Relaxed surfaces of Cu2CdSnS4 (Pmn21)

Miller indices refer to the conventional cell with roughly a = 7.8 Å, b = 6.7 Å, c = 6.3 Å. A slab's termination, or an adsorbate's site, needn't be the most stable one. Unless it was free, the lattice is the bulk crystal's, which may come from another functional.

A (010) slab (4 Cd, 8 Cu, 16 S and 4 Sn atoms), relaxed in r2SCAN+rVV10:
32
Lattice="6.4052 0 0 0 7.817 0 0 0 25.7792" pbc="T T F"
S 0.897 1.907 7.131
S 0.897 5.91 7.131
Cu 2.966 1.944 7.907
Cu 2.966 5.873 7.907
S 4.01 0 8.164
Sn 0.06 0 8.329
Cd 0.092 3.909 8.423
S 3.926 3.909 8.409
Cd 3.216 0 10.616
S 0.676 0 10.701
Sn 3.233 3.909 10.759
S 0.805 3.909 10.872
Cu 0.032 1.945 11.753
Cu 0.032 5.872 11.753
S 4.152 1.987 11.909
S 4.152 5.83 11.909
S 0.949 1.921 13.87
S 0.949 5.896 13.87
Cu 3.235 1.963 14.026
Cu 3.235 5.854 14.026
S 4.008 0 14.908
Sn 0.03 0 15.02
S 3.878 3.909 15.078
Cd 0.013 3.909 15.163
S 0.723 0 17.37
Cd 3.294 0 17.356
Sn 3.263 3.909 17.45
S 0.808 3.909 17.616
Cu 6.169 1.964 17.872
Cu 6.169 5.853 17.872
S 4.099 2.002 18.648
S 4.099 5.815 18.648

A (110) slab (6 Cd, 12 Cu, 24 S and 6 Sn atoms), relaxed in r2SCAN+rVV10:
48
Lattice="6.4052 0 0 0 10.2844 0 0 0 28.8806" pbc="T T F"
S 3.81 0.08 7.154
S 0.949 7.979 7.641
Cd 6.181 10.135 7.774
Cu 3.045 8.541 8.2
S 4.061 3.857 8.406
Sn 3.257 1.677 8.913
S 0.807 1.708 9.054
Cu 6.115 3.652 9.128
S 4.021 7.205 9.668
Sn 0.054 7.305 9.787
S 1.006 5.116 10.158
Cu 3.324 5.056 10.179
Cu 0.014 0.768 10.994
S 4.137 0.914 11.065
Cd 3.216 8.867 11.443
S 0.675 8.9 11.528
S 3.896 4.355 12.285
Cd 0.026 4.393 12.4
S 0.944 2.048 12.687
Cu 3.226 2.196 12.738
Cu 0.023 8.082 13.581
S 4.142 8.143 13.696
Sn 3.236 5.92 14.037
S 0.805 6.014 14.183
S 4.007 1.299 14.698
Sn 0.034 1.394 14.843
S 0.94 9.455 15.185
Cu 3.226 9.516 15.3
Cu 0.024 5.117 16.142
S 4.147 5.265 16.194
Cd 3.229 2.92 16.481
S 0.693 2.958 16.596
Cd 0.014 8.731 17.438
S 3.878 8.698 17.353
S 0.934 6.399 17.816
Cu 3.216 6.546 17.886
S 4.209 2.197 18.722
Cu 0.121 2.258 18.702
Sn 3.257 0.009 19.094
S 0.818 0.108 19.212
Cu 2.912 3.662 19.753
S 4.01 5.605 19.827
Sn 0.055 5.637 19.967
S 0.858 3.457 20.475
Cu 6.248 9.057 20.68
Cd 2.979 7.463 21.106
S 4.151 9.619 21.239
S 0.607 7.233 21.727
